Relaxed structures: amorphous SiO2/HfO2 with an oxide layer of 75% Gd and 25% Ta

Each slab has the added oxide between SiO2 below and HfO2 above. Learned potentials melted, quenched and relaxed it. DFT then relaxed only its middle, for up to 12 steps.

A slab (Gd6Hf24O110Si24Ta2), relaxed in r2SCAN:
166
Lattice="10.5 0 0 0 10.5 0 0 0 29" pbc="T T F"
O 3.696 0.195 5.036
O 1.957 2.213 5.073
O 0.95 10.071 5.122
O 6.264 9.827 5.236
O 7.103 7.134 5.409
O 8.821 9.131 5.419
Si 2.177 0.62 5.496
O 6.562 4.452 5.504
O 9.173 5.46 5.499
O 1.336 4.87 5.59
O 3.919 3.954 5.848
O 0.394 7.495 5.75
Si 5.102 0.3 5.892
Si 2.313 3.588 5.94
Si 7.601 5.665 5.946
Si 7.304 8.705 5.864
Si 10.387 9.056 5.907
O 5.554 1.892 6.012
Si 0.138 5.901 6.1
Si 5.445 3.518 6.306
O 2.238 0.575 7.104
O 10.259 9.547 7.449
O 4.855 10.169 7.376
O 2.057 3.175 7.487
O 6.982 8.707 7.477
O 7.612 5.646 7.568
O 0.058 5.784 7.715
O 5.776 3.847 7.896
Si 1.889 1.726 8.172
Si 5.565 8.991 8.242
O 4.657 7.613 8.281
O 2.554 6.006 8.442
O 0.335 1.472 8.568
Si 6.919 4.729 8.7
Si 10.296 10.442 8.778
Si 1.052 5.659 8.951
O 8.791 0.579 9.164
O 7.94 3.437 9.174
Si 3.484 7.071 9.234
O 2.697 1.65 9.542
O 2.616 8.346 9.66
O 5.72 9.656 9.705
Si 8.283 1.98 9.913
O 0.912 4.381 9.993
O 6.451 5.535 9.98
O 0.393 9.644 10.039
O 0.559 6.703 10.134
O 6.939 1.421 10.588
O 4.034 6.343 10.57
Si 1.672 8.996 10.787
Si 5.853 0.282 10.906
Si 3.022 1.196 11.047
O 4.591 1.293 11.141
O 9.26 2.34 11.209
Si 0.442 5.421 11.213
Si 5.473 5.985 11.205
O 2.58 10.19 11.382
O 9.505 5.319 11.839
O 6.188 7.245 11.916
O 2.252 2.024 12.209
O 1.387 8.181 12.15
O 5.982 9.984 12.264
O 5.448 4.868 12.373
O 1.592 5.58 12.372
Gd 7.874 6.081 12.957
O 8.577 0.507 13.105
Ta 9.172 2.349 13.116
Si 1.808 6.996 13.171
O 0.443 3.196 13.555
O 8.055 3.686 13.599
O 3.368 7.02 13.634
Gd 5.176 8.529 13.564
Si 1.902 2.419 13.718
O 8.706 8.252 13.701
Si 8.256 9.774 14.091
Gd 4.382 5.087 14.242
O 3.141 3.222 14.368
O 0.845 7.087 14.451
O 6.108 6.668 14.623
O 6.764 9.766 14.705
O 1.624 1.353 14.98
O 8.814 5.994 15.02
O 9.432 1.968 15.167
O 9.247 9.909 15.412
Hf 9.866 7.851 15.538
Gd 9.988 4.143 15.642
O 4.145 9.346 15.657
O 1.895 4.727 16.077
O 5.512 4.627 16.209
Hf 7.126 6.052 16.189
Hf 0.057 0.722 16.294
O 0.856 9.218 16.34
Gd 5.838 0.052 16.461
O 4.933 2.097 16.623
Gd 2.789 2.673 16.597
O 7.976 4.162 16.702
O 8.133 7.822 16.719
O 0.013 6.328 17.009
Hf 2.733 9.115 16.965
O 0.449 2.636 17.241
Si 1.561 5.834 17.189
Ta 6.42 3.204 17.307
O 2.666 7.048 17.293
O 2.538 0.595 17.64
O 7.219 1.489 17.684
O 6.555 6.502 18.101
O 10.003 0.514 18.299
O 6.324 9.598 18.352
O 1.581 5.285 18.712
Hf 7.718 8.14 18.676
O 3.435 8.939 18.847
O 9.8 8.149 18.873
O 6.378 3.65 19.082
O 4.241 5.148 19.09
Hf 10.211 2.502 19.157
O 9.597 4.346 19.191
Hf 3.166 6.768 19.437
Hf 6.815 0.656 19.637
Hf 10.207 6.162 19.568
Hf 2.949 0.292 19.68
Hf 6.054 5.54 19.755
Hf 10.087 9.847 19.939
O 4.851 1.171 19.956
O 8.477 1.813 20.146
O 1.387 1.936 20.08
O 8.176 6.714 20.116
O 8.064 9.611 20.118
O 4.983 7.221 20.242
O 1.346 7.112 20.263
O 1.451 9.726 20.288
O 3.094 0.579 21.79
O 6.598 0.579 21.79
O 10.097 0.579 21.791
O 3.101 5.83 21.79
O 6.603 5.829 21.787
O 10.098 5.828 21.789
O 3.102 3.106 21.99
O 6.604 3.108 21.987
O 10.101 3.107 21.988
O 3.101 8.358 21.985
O 6.6 8.357 21.982
O 10.101 8.357 21.985
Hf 1.35 1.995 22.276
Hf 4.853 1.997 22.275
Hf 8.351 1.994 22.276
Hf 1.351 7.246 22.272
Hf 4.85 7.245 22.27
Hf 8.351 7.245 22.269
Hf 3.102 4.581 23.377
Hf 6.604 4.584 23.375
Hf 10.101 4.581 23.377
Hf 3.099 9.832 23.375
Hf 6.599 9.829 23.374
Hf 10.099 9.831 23.375
O 1.348 0.626 23.749
O 4.848 0.628 23.747
O 1.352 5.876 23.745
O 4.853 5.877 23.744
O 8.351 5.88 23.748
O 8.349 0.628 23.751
O 1.35 3.435 23.804
O 4.854 3.437 23.801
O 8.352 3.438 23.801
O 1.35 8.686 23.797
O 4.851 8.685 23.798
O 8.348 8.687 23.794

A slab (Gd6Hf24O110Si24Ta2), relaxed in r2SCAN:
166
Lattice="10.5 0 0 0 10.5 0 0 0 29" pbc="T T F"
O 8.274 3.358 5.09
O 6.327 1.685 5.172
O 5.627 4.313 5.406
O 10.084 5.055 5.5
O 4.597 10.316 5.532
O 1.891 0.118 5.63
Si 6.782 3.162 5.662
O 0.167 2.249 5.805
Si 9.652 3.538 5.946
O 9.786 10.264 5.931
O 1.067 7.062 5.952
O 9.02 7.674 5.972
O 7.184 9.766 6.034
Si 5.993 0.391 6.099
O 3.303 5.57 6.247
O 3.271 8.268 6.171
Si 0.534 0.724 6.334
Si 10.114 6.482 6.31
Si 3.222 9.884 6.252
Si 8.67 9.215 6.462
Si 4.653 4.762 6.671
Si 2.508 6.942 6.664
O 6.888 3.154 7.29
O 4.352 3.371 7.508
O 9.363 3.619 7.529
O 5.704 0.952 7.623
O 5.41 5.811 7.637
O 3.261 10.345 7.804
O 9.987 6.098 7.902
O 0.81 0.624 7.964
Si 5.638 2.513 8.096
O 8.748 9.251 8.084
O 2.224 7.022 8.256
Si 9.175 4.836 8.568
O 6.569 7.898 8.582
O 7.698 5.417 8.832
Si 6.348 6.304 8.837
Si 2.168 0.381 8.853
Si 7.654 8.943 9.231
O 2.693 1.663 9.723
O 5.802 2.433 9.698
O 6.919 10.316 9.7
Si 2.207 6.84 9.86
O 2.036 9.704 9.904
O 9.682 4.456 10.072
O 5.763 5.882 10.319
O 2.123 5.279 10.39
O 0.838 7.581 10.416
Si 6.544 1.13 10.516
O 3.583 7.401 10.463
O 8.369 8.23 10.453
Si 0.934 9.133 10.937
O 10.232 10.174 10.971
O 7.777 1.991 11.059
Si 2.543 1.995 11.319
Gd 6.711 4.143 11.427
O 1.097 2.749 11.558
Si 9.563 5.004 11.621
O 5.521 0.826 11.716
O 8.279 5.991 11.674
O 3.485 3.255 11.816
Gd 9.753 1.513 11.931
Hf 4.734 7.067 12.022
Si 8.114 7.652 11.953
Ta 2.106 4.628 12.211
O 2.624 0.71 12.272
O 0.365 5.632 12.285
O 6.569 7.796 12.305
O 1.62 8.994 12.427
O 8.98 3.773 12.521
O 4.144 8.769 12.728
O 3.039 6.052 12.932
O 5.578 5.157 13.035
O 9.235 8.193 12.95
Si 3.017 9.846 13.169
Si 5.71 1.022 13.33
O 5.932 2.686 13.494
O 7.023 0.253 13.839
O 4.368 0.472 14.023
O 1.306 3.97 14.031
Gd 0.771 7.581 13.954
O 9.531 1.258 14.079
Si 5.531 4.101 14.285
O 2.49 9.468 14.677
Gd 9.509 3.747 14.781
O 9.52 5.953 14.848
Ta 8.593 10.165 14.892
O 4.171 4.064 15.135
O 6.933 4.431 15.169
O 10.116 9.045 15.217
O 7.669 8.547 15.557
Hf 2.218 3.612 15.77
Hf 9.134 7.385 16.154
Gd 3.819 10.46 16.157
O 2.868 1.909 16.283
O 0.878 7.092 16.294
O 8.43 0.536 16.518
O 5.452 1.741 16.494
O 0.336 3.255 16.633
Si 7.252 4.579 16.785
O 8.163 3.239 17.098
O 8.164 5.855 17.284
O 5.77 4.662 17.452
O 2.756 4.248 17.613
Hf 6.96 1.311 17.714
O 2.445 9.446 17.734
Hf 4.324 2.849 17.765
O 6.018 9.992 17.918
Hf 1.306 7.765 18.045
O 9.615 8.36 18.071
Hf 10.107 2.629 18.403
O 2.905 6.785 18.709
O 0.585 0.921 18.811
O 3.534 1.419 18.834
O 6.008 2.63 18.892
O 8.606 1.311 19.036
O 0.463 6.204 19.143
O 6.336 6.783 19.186
Hf 9.538 10.037 19.322
Hf 2.222 5.107 19.372
Hf 5.896 8.703 19.356
Hf 2.444 10.478 19.422
Hf 5.968 4.808 19.478
Gd 8.866 6.425 19.592
O 0.627 3.651 19.765
O 4.078 4.152 19.876
O 7.817 4.38 19.918
O 0.769 9.114 19.938
O 7.811 9.002 19.966
O 4.08 9.189 19.979
O 2.416 5.194 21.565
O 5.917 5.198 21.567
O 9.408 5.198 21.567
O 2.416 10.443 21.56
O 5.917 10.446 21.562
O 9.407 10.447 21.562
O 2.419 2.667 21.756
O 5.921 2.67 21.762
O 9.418 2.671 21.759
O 2.418 7.917 21.758
O 5.918 7.919 21.762
O 9.417 7.92 21.76
Hf 0.669 3.783 22.048
Hf 4.169 3.783 22.047
Hf 0.669 9.031 22.044
Hf 4.17 9.032 22.045
Hf 7.668 9.037 22.048
Hf 7.668 3.788 22.05
Hf 2.419 1.195 23.143
Hf 5.919 1.197 23.147
Hf 9.417 1.198 23.146
Hf 2.418 6.446 23.148
Hf 5.919 6.447 23.151
Hf 9.417 6.448 23.151
O 0.667 5.152 23.519
O 4.168 5.152 23.521
O 7.666 5.154 23.529
O 0.666 10.402 23.513
O 4.168 10.401 23.516
O 7.667 10.403 23.523
O 0.67 2.343 23.573
O 4.168 2.342 23.573
O 7.67 2.344 23.574
O 0.669 7.594 23.573
O 4.168 7.594 23.575
O 7.67 7.596 23.576

A slab (Gd6Hf24O110Si24Ta2), relaxed in r2SCAN:
166
Lattice="10.5 0 0 0 10.5 0 0 0 30" pbc="T T F"
O 10.432 10.447 5.383
O 2.629 0.649 5.483
O 0.204 5.222 5.481
O 7.85 9.579 5.506
O 2.8 4.302 5.6
O 0.784 2.546 5.661
O 5.471 4.987 5.712
O 8.093 5.905 5.671
O 9.876 7.841 5.834
O 6.049 7.687 5.865
O 5.212 10.276 5.879
Si 1.084 0.961 5.964
Si 1.238 4.073 6.062
Si 9.383 9.387 6.076
O 4.524 2.376 6.196
Si 6.55 6.152 6.179
Si 9.622 6.257 6.181
Si 4.257 4.004 6.295
Si 6.425 9.243 6.263
Si 4.026 0.804 6.352
O 1.032 0.646 7.552
O 1.184 4.244 7.674
O 9.28 9.691 7.681
O 6.723 6.075 7.773
O 9.85 6.064 7.8
O 3.598 0.367 7.885
O 4.113 4.438 7.853
O 6.734 9.429 7.866
Si 8.024 10.09 8.629
Si 2.177 0.593 8.674
O 7.815 1.216 8.72
Si 0.467 5.274 8.694
O 5.628 2.714 8.999
O 2.092 2.135 9.259
Si 4.76 4.07 9.303
Si 6.705 6.398 9.401
O 1.403 6.229 9.588
Si 6.548 1.555 9.704
O 0.073 4.032 9.81
O 1.663 10.131 9.847
O 5.594 5.313 9.898
O 5.755 0.132 9.97
O 6.21 7.924 9.987
O 0.027 8.383 9.969
Si 0.759 2.548 10.107
O 8.098 6.253 10.143
O 8.643 9.779 10.082
O 10.286 1.271 10.199
Si 0.017 10.084 10.409
O 3.696 3.843 10.532
Si 0.937 7.296 10.732
Si 5.764 9.26 10.853
O 7.05 1.944 11.163
Gd 8.572 7.995 11.439
O 4.313 9.064 11.475
O 1.455 2.867 11.613
O 2.163 7.79 11.612
O 10.414 6.643 11.828
Si 2.958 3.481 11.895
O 10.364 9.801 11.988
O 6.791 9.383 12.11
O 8.966 3.328 12.294
Si 7.692 2.442 12.547
Si 3.372 8.334 12.543
Gd 0.081 4.598 12.62
O 3.854 2.459 12.825
O 2.533 4.682 12.902
O 6.45 3.347 13.162
O 4.001 7.042 13.327
O 7.998 1.231 13.64
O 2.776 9.422 13.592
O 8.699 8.444 13.726
Si 5.071 2.961 13.852
Gd 0.488 8.948 13.901
Hf 7.365 9.778 14.088
O 1.51 6.78 14.332
Ta 3.047 5.834 14.544
O 10.178 4.083 14.681
O 0.722 0.691 14.768
Gd 2.851 0.822 14.808
O 5.222 1.665 14.837
O 5.678 9.053 14.779
O 4.528 4.112 14.867
Gd 9.391 1.671 15.598
O 3.98 6.627 16.026
O 0.023 8.753 15.998
O 8.035 10.23 16.047
Si 0.299 4.62 16.065
O 1.94 4.808 16.066
Hf 4.69 8.453 16.299
O 3.287 9.873 16.421
O 7.494 2.819 16.499
O 10.082 6.041 16.482
Hf 5.3 2.7 16.647
O 3.343 2.156 16.819
O 0.129 3.185 16.928
Si 10.186 7.581 16.974
O 6.139 8.691 17.687
O 5.98 1.298 17.982
Hf 1.892 2.973 18.026
O 5.927 4.033 18.037
O 8.969 8.025 18.009
Hf 7.871 9.799 17.991
O 1.169 0.899 18.089
O 8.829 1.16 18.143
O 0.933 7.716 18.108
O 3.438 8.001 18.14
Hf 2.366 9.737 18.259
Ta 7.772 2.943 18.435
O 3.376 4.295 18.446
Hf 2.594 6.15 18.528
O 8.546 4.611 18.6
O 0.928 4.846 18.568
O 3.927 10.267 19.376
Gd 5.077 8.281 19.623
Hf 10.431 1.01 19.71
O 4.323 6.198 19.7
Hf 4.97 4.275 19.799
O 9.334 9.752 19.83
Hf 5.336 1.151 19.892
Hf 10.363 7.988 19.891
O 1.392 2.625 20.013
O 9.295 2.665 20.01
O 6.631 2.812 20.036
Hf 10.064 4.557 19.954
O 1.405 9.621 20.095
O 6.687 9.982 20.076
O 1.62 6.595 20.211
O 4.053 2.61 20.329
O 9.292 6.394 20.556
O 5.786 4.888 21.675
O 5.895 7.965 21.666
O 0.53 0.917 21.797
O 0.628 4.535 21.781
O 3.094 8.058 21.846
O 5.906 1.093 21.904
O 3.171 4.596 21.906
O 0.583 8.086 21.877
O 3.111 0.94 21.992
Hf 2.271 2.804 22.133
Hf 7.098 9.753 22.139
O 8.366 4.297 22.195
Hf 2.064 6.258 22.152
Hf 1.982 9.755 22.216
Hf 7.307 6.123 22.323
O 8.342 8.149 22.366
O 8.417 0.664 22.791
Hf 7.218 2.602 23.282
Hf 4.581 8.031 23.261
Hf 9.945 4.482 23.38
Hf 4.7 4.732 23.415
Hf 10.003 7.824 23.417
Hf 4.633 0.845 23.513
Hf 10.178 1.145 23.512
O 3.857 2.809 23.584
O 0.941 2.808 23.659
O 0.751 6.234 23.721
O 5.929 6.561 23.697
O 5.876 9.568 23.709
O 8.811 6.174 23.84
O 3.438 6.349 23.75
O 3.326 9.691 23.822
O 0.349 9.719 23.865
O 9.028 2.754 24.221
O 6.389 4.087 24.201
O 6.159 1.535 24.521

A slab (Gd6Hf24O110Si24Ta2), relaxed in r2SCAN:
166
Lattice="10.5 0 0 0 10.5 0 0 0 29" pbc="T T F"
O 8.019 7.15 5.021
O 6.321 9.27 5.126
O 5.318 6.712 5.272
O 4.869 4.063 5.413
O 8.17 0.663 5.476
O 5.598 1.404 5.648
Si 6.573 7.713 5.599
O 0.346 6.641 5.668
O 3.066 2.214 5.826
Si 6.651 0.181 5.913
O 2.818 5.676 5.919
Si 4.449 5.534 6.013
O 0.367 1.914 6.064
Si 4.62 2.615 6.146
Si 9.285 6.987 6.059
O 8.524 3.012 6.245
Si 9.27 1.555 6.341
O 1.88 10.378 6.391
Si 1.857 1.486 6.623
Si 1.638 6.504 6.67
O 9.398 8.479 6.712
O 8.886 5.684 6.942
O 2.342 7.92 6.99
O 6.735 7.722 7.219
Si 8.494 4.187 7.358
O 6.513 10.289 7.511
O 4.791 5.529 7.608
Si 1.972 9.331 7.624
O 9.37 0.597 7.664
O 4.869 2.918 7.747
Si 9.541 9.507 7.968
O 7.057 4.287 8.058
O 1.124 5.967 8.136
O 2.27 1.735 8.211
Si 6.81 8.898 8.328
O 9.59 3.572 8.386
Si 5.484 4.293 8.403
O 0.569 9.319 8.461
O 3.149 9.835 8.617
O 8.327 9.037 8.959
Si 2.669 0.71 9.402
O 5.81 8.624 9.527
Si 1.106 6.086 9.76
Si 9.894 3.813 9.989
O 5.402 4.326 10.002
O 4.003 1.313 10.067
O 0.867 4.528 10.191
O 10.437 7.061 10.245
O 1.513 0.425 10.513
O 2.454 6.677 10.486
O 8.845 4.878 10.725
O 9.759 2.534 10.947
Si 5.735 8.81 11.128
Si 4.674 1.135 11.496
O 4.311 8.186 11.498
O 5.831 10.46 11.47
Si 5.539 4.116 11.587
Gd 8.936 6.877 11.655
O 9.78 9.59 11.724
Si 0.81 10.108 11.743
Si 2.823 7.609 11.759
O 7.076 8.256 11.834
O 5.307 2.532 11.98
O 1.796 8.829 12.054
O 4.364 5.014 12.213
O 6.842 4.422 12.469
O 3.522 0.751 12.551
Gd 8.855 3.527 12.658
Gd 7.986 10.185 12.945
O 0.859 0.626 13.095
O 2.872 6.776 13.183
O 7.702 1.771 13.46
O 9.609 5.648 13.565
Si 4.115 5.796 13.599
O 4.817 9.427 13.764
O 5.361 6.763 14.098
Ta 3.62 0.243 14.382
Si 0.458 0.266 14.626
Gd 6.254 3.012 14.592
O 9.667 9.828 14.648
O 7.111 9.049 14.739
O 3.979 4.709 14.787
O 4.339 1.772 14.972
O 8.076 4.267 15.087
Si 9.29 5.336 15.149
Ta 5.396 8.274 15.247
O 1.878 10.095 15.2
O 0.173 1.55 15.585
O 10.464 4.469 16.01
O 9.22 6.673 16.079
O 3.676 7.338 16.145
O 4.277 9.764 16.109
Gd 8.609 8.807 16.313
O 6.763 2.104 16.479
Gd 3.433 5.23 16.825
O 6.463 7.77 16.824
Hf 2.591 8.858 16.921
Hf 10.263 2.807 17.005
O 0.743 8.115 17.049
O 4.04 3.317 17.947
O 8.14 10.398 17.966
O 1.874 0.049 18.052
O 1.526 5.464 18.1
Hf 10.361 6.634 18.096
Hf 6.898 1.486 18.219
O 5.189 5.595 18.177
O 1.289 2.773 18.271
O 8.449 5.397 18.264
O 8.862 2.618 18.443
O 4.95 0.647 18.453
Hf 6.847 6.691 18.469
O 8.68 7.886 18.511
Hf 3.115 1.624 18.647
O 3.362 8.555 18.823
O 6.539 3 19.554
Hf 8.317 4.11 19.741
Hf 4.869 4.205 19.672
O 0.512 7.708 19.662
O 6.428 8.244 19.668
Hf 8.348 9.451 19.725
Hf 4.899 9.568 19.73
Hf 1.654 4.276 19.75
Hf 1.404 9.416 19.757
O 10.231 4.945 20.131
O 6.772 0.195 20.231
O 3.155 2.844 20.201
O 3.24 5.412 20.244
O 6.725 5.431 20.243
O 10.161 10.398 20.166
O 3.152 0.158 20.288
O 1.455 4.2 21.869
O 4.95 4.201 21.871
O 8.46 4.203 21.871
O 1.45 9.451 21.863
O 4.96 9.452 21.864
O 8.454 9.453 21.864
O 1.459 1.479 22.052
O 4.953 1.48 22.057
O 8.456 1.479 22.057
O 1.456 6.725 22.061
O 4.955 6.727 22.059
O 8.453 6.728 22.059
Hf 3.205 0.361 22.342
Hf 6.704 0.362 22.345
Hf 10.207 0.36 22.344
Hf 3.205 5.608 22.354
Hf 6.704 5.611 22.351
Hf 10.204 5.609 22.354
Hf 1.457 2.944 23.45
Hf 8.458 2.944 23.45
Hf 1.455 8.195 23.448
Hf 4.956 8.196 23.448
Hf 8.455 8.199 23.448
Hf 4.954 2.944 23.452
O 3.2 4.235 23.827
O 6.705 4.238 23.822
O 10.209 4.237 23.828
O 3.202 9.485 23.81
O 6.707 9.491 23.82
O 10.204 9.489 23.819
O 3.205 1.791 23.877
O 6.704 1.798 23.873
O 10.208 1.795 23.87
O 3.207 7.045 23.88
O 6.703 7.048 23.877
O 10.203 7.047 23.876

A slab (Gd6Hf24O110Si24Ta2), relaxed in r2SCAN:
166
Lattice="10.5 0 0 0 10.5 0 0 0 29" pbc="T T F"
O 5.676 0.878 5.051
O 5.989 3.707 5.184
O 4.788 8.552 5.267
O 7.83 5.786 5.459
O 5.156 6.067 5.814
Si 5.959 2.256 5.934
O -0.001 6.681 5.906
O 2.629 6.923 5.946
Si 5.198 10.013 5.87
Si 6.423 5.077 5.96
Si 4.192 7.309 6.173
O 2.158 2.069 6.328
O 1.403 4.589 6.323
Si 8.938 6.659 6.314
O 8.448 8.192 6.307
O 8.978 0.225 6.542
O 3.774 10.405 6.54
O 7.445 2.252 6.557
Si 1.363 6.176 6.646
O 10.113 2.678 6.849
O 6.44 9.789 6.892
O 4.737 2.256 7.034
Si 1.163 3.161 7.01
Si 3.377 1.341 7.124
Si 8.029 9.513 7.099
Si 8.837 1.728 7.154
O 6.666 4.734 7.554
O 8.926 6.031 7.824
O 4.245 7.67 7.771
O 1.363 6.406 8.274
O 6.693 7.176 8.395
Si 7.486 5.762 8.508
O 2.813 1.052 8.621
O 1.645 3.34 8.565
O 8.263 9.516 8.71
O 8.643 1.626 8.762
Si 5.213 7.354 9.011
Si 2.399 2.35 9.573
Si 8.579 0.241 9.701
O 4.773 6.119 9.943
Si 1.053 6.538 9.861
O 5.385 8.722 9.908
O 7.706 5.194 10.009
O 3.806 2.972 10.07
O 10.484 7.701 10.242
O 4.878 0.756 10.44
O 0.506 5.089 10.381
O 6.511 2.892 10.504
O 2.441 6.964 10.609
O 9.879 10.321 10.565
O 1.241 2.373 10.735
O 7.338 0.131 10.766
Si 5.809 9.988 10.804
Si 5.029 2.321 10.914
Si 7.66 3.913 11.04
O 9.219 3.356 11.193
Si 0.344 3.688 11.208
Si 3.754 6.246 11.226
Si 10.198 8.891 11.36
O 3.332 4.817 11.825
O 8.852 8.443 12.231
O 4.628 7.022 12.352
O 0.919 9.084 12.37
O 5.619 9.705 12.374
O 4.815 2.369 12.511
O 7.18 4.431 12.501
O 0.939 4.012 12.683
Si 2.322 4.794 13.132
Gd 8.101 6.382 13.211
Gd 4.068 0.36 13.559
O 2.09 6.297 13.551
Gd 7.531 9.853 13.645
Si 5.015 7.26 13.913
O 6.572 7.856 13.973
O 2.109 1.332 14.154
O 3.155 3.947 14.247
Gd 0.84 7.904 14.204
Gd 5.728 3.571 14.299
O 6.007 1.042 14.399
O 9.893 6.229 14.355
O 4.004 8.391 14.531
O 5.22 5.868 14.755
O 9.393 9.017 15.006
O 7.647 5.199 15.094
Ta 2.105 2.658 15.394
O 0.576 3.825 15.434
O 4.083 0.03 15.816
Hf 9.594 5.095 15.984
O 7.528 10.269 16.095
O 4.068 2.624 16.198
O 6.993 2.699 16.158
O 1.897 8.083 16.204
Si 8.57 9.052 16.393
Hf 5.887 0.891 16.456
Ta 3.734 8.789 16.547
Hf 6.512 6.172 16.562
O 7.695 7.727 16.612
O 1.456 1.75 16.926
O 4.78 7.315 16.948
O 10.264 6.551 17.188
O 8.034 5.137 17.505
O 9.559 9.316 17.731
O 5.373 9.686 17.738
O 5.582 4.636 17.838
O 9.779 3.659 17.891
Hf 7.585 3.11 18.039
Hf 0.787 8.13 17.96
O 2.431 4.25 18.086
O 2.54 9.304 18.102
Hf 4.179 3.07 18.175
O 5.826 1.938 18.281
Hf 0.946 2.77 18.553
O 8.472 1.432 18.67
O 6.763 6.995 19.048
O 2.991 1.755 19.095
Gd 9.482 5.479 19.314
O 1.062 6.745 19.342
Hf 5.791 8.739 19.39
Hf 9.316 10.481 19.579
Hf 2.354 0.009 19.697
O 0.529 1.182 19.653
Hf 5.78 5.44 19.705
Hf 2.536 5.502 19.707
O 4.157 6.686 19.685
O 0.587 9.246 19.941
O 7.51 4.179 19.963
O 4.174 4.08 20.092
O 0.745 4.169 20.119
O 7.596 9.393 20.066
O 4.078 9.437 20.198
O 2.365 0.066 21.748
O 5.865 0.069 21.749
O 9.357 0.071 21.75
O 2.366 5.316 21.748
O 5.863 5.319 21.747
O 9.357 5.32 21.748
O 2.369 2.79 21.94
O 5.87 2.792 21.945
O 9.369 2.794 21.945
O 2.37 8.04 21.941
O 5.87 8.043 21.946
O 9.368 8.044 21.945
Hf 0.619 3.906 22.232
Hf 4.119 3.907 22.232
Hf 7.618 3.91 22.235
Hf 0.62 9.156 22.233
Hf 4.12 9.157 22.233
Hf 7.618 9.16 22.237
Hf 2.369 1.321 23.332
Hf 5.869 1.322 23.335
Hf 9.368 1.324 23.334
Hf 2.37 6.57 23.33
Hf 5.87 6.57 23.334
Hf 9.368 6.573 23.333
O 0.616 0.027 23.702
O 4.12 0.027 23.705
O 7.614 0.03 23.709
O 0.616 5.277 23.7
O 4.119 5.276 23.703
O 7.614 5.28 23.707
O 0.622 2.468 23.758
O 4.117 2.469 23.759
O 7.62 2.472 23.761
O 0.622 7.718 23.758
O 4.119 7.718 23.759
O 7.621 7.721 23.761
